Relaxed surfaces of NbRh4In3 (I4/mmm)

Miller indices refer to the conventional cell with roughly a = 4.3 Å, c = 14.4 Å. A slab's termination, or an adsorbate's site, needn't be the most stable one. Unless it was free, the lattice is the bulk crystal's, which may come from another functional.

A (114) slab with O added as an adsorbate (12 In, 4 Nb, 1 O and 16 Rh atoms), relaxed in RPBE with the first 16 atoms held:
33
Lattice="6.1563 0 0 3.0781 9.4939 0 0 0 21.9287" pbc="T T F"
In 3.078 0.09 5.791
In 3.078 4.879 6.039
In 6.156 4.857 6.065
Rh 1.518 2.375 6.334
Rh 4.638 2.375 6.334
Nb 6.156 0.252 6.415
Rh 4.633 7.3 6.351
Rh 7.68 7.3 6.351
Rh 1.581 0.296 8.448
Rh 4.575 0.296 8.448
Nb 6.156 7.487 8.398
In 3.078 2.779 8.551
In 6.156 2.834 8.599
Rh 4.591 5.178 8.629
Rh 7.721 5.178 8.629
In 3.078 7.483 8.582
In 6.16 0.671 10.819
In 6.15 5.462 10.834
Rh 4.665 7.811 10.787
Rh 7.667 7.778 10.811
In 3.098 0.717 10.852
Rh 4.577 3.186 10.94
Rh 1.587 3.198 10.995
Nb 3.072 5.492 11.011
Rh 4.532 5.676 13.006
Rh 1.542 1.028 13.056
Rh 4.66 1.001 13.086
Rh 7.609 5.773 13.065
Nb 6.198 3.192 13.194
In 3.062 8.088 13.36
In 6.133 8.124 13.391
In 3.138 3.302 13.469
O 6.83 4.211 14.563

A (114) slab with O added as an adsorbate (12 In, 4 Nb, 1 O and 16 Rh atoms), relaxed in RPBE with the first 16 atoms held:
33
Lattice="6.1563 0 0 3.0781 9.4939 0 0 0 21.9287" pbc="T T F"
In 3.078 0.09 5.791
In 3.078 4.879 6.039
In 6.156 4.857 6.065
Rh 1.518 2.375 6.334
Rh 4.638 2.375 6.334
Nb 6.156 0.252 6.415
Rh 4.633 7.3 6.351
Rh 7.68 7.3 6.351
Rh 1.581 0.296 8.448
Rh 4.575 0.296 8.448
Nb 6.156 7.487 8.398
In 3.078 2.779 8.551
In 6.156 2.834 8.599
Rh 4.591 5.178 8.629
Rh 7.721 5.178 8.629
In 3.078 7.483 8.582
In 6.156 0.646 10.814
Rh 4.663 7.766 10.772
Rh 7.65 7.766 10.772
In 3.078 0.687 10.863
Rh 1.575 3.135 10.932
Rh 4.581 3.135 10.932
In 6.156 5.413 10.856
Nb 3.078 5.381 10.973
Rh 4.575 5.63 13.03
Rh 7.738 5.63 13.03
Rh 1.511 0.986 13.053
Rh 4.645 0.986 13.053
In 3.078 8.043 13.324
In 6.156 8.051 13.345
In 3.078 3.275 13.448
Nb 6.156 3.222 13.492
O 6.156 3.305 15.218

A (114) slab (12 In, 4 Nb and 16 Rh atoms), relaxed in RPBE with the first 16 atoms held:
32
Lattice="6.1563 0 0 3.0781 9.4939 0 0 0 21.9287" pbc="T T F"
In 3.078 0.09 5.791
In 3.078 4.879 6.039
In 6.156 4.857 6.065
Rh 1.518 2.375 6.334
Rh 4.638 2.375 6.334
Nb 6.156 0.252 6.415
Rh 4.633 7.3 6.351
Rh 7.68 7.3 6.351
Rh 1.581 0.296 8.448
Rh 4.575 0.296 8.448
Nb 6.156 7.487 8.398
In 3.078 2.779 8.551
In 6.156 2.834 8.599
Rh 4.591 5.178 8.629
Rh 7.721 5.178 8.629
In 3.078 7.483 8.582
In 6.156 0.672 10.829
In 6.156 5.518 10.847
Rh 4.643 7.824 10.8
Rh 7.669 7.824 10.8
In 3.078 0.729 10.877
Rh 1.58 3.209 10.978
Rh 4.576 3.209 10.978
Nb 3.078 5.517 11.029
Nb 6.156 3.26 13.01
Rh 1.519 1.137 13.093
Rh 4.637 1.137 13.093
Rh 4.601 5.706 13.077
Rh 7.711 5.706 13.077
In 6.156 8.121 13.387
In 3.078 8.152 13.365
In 3.078 3.421 13.634
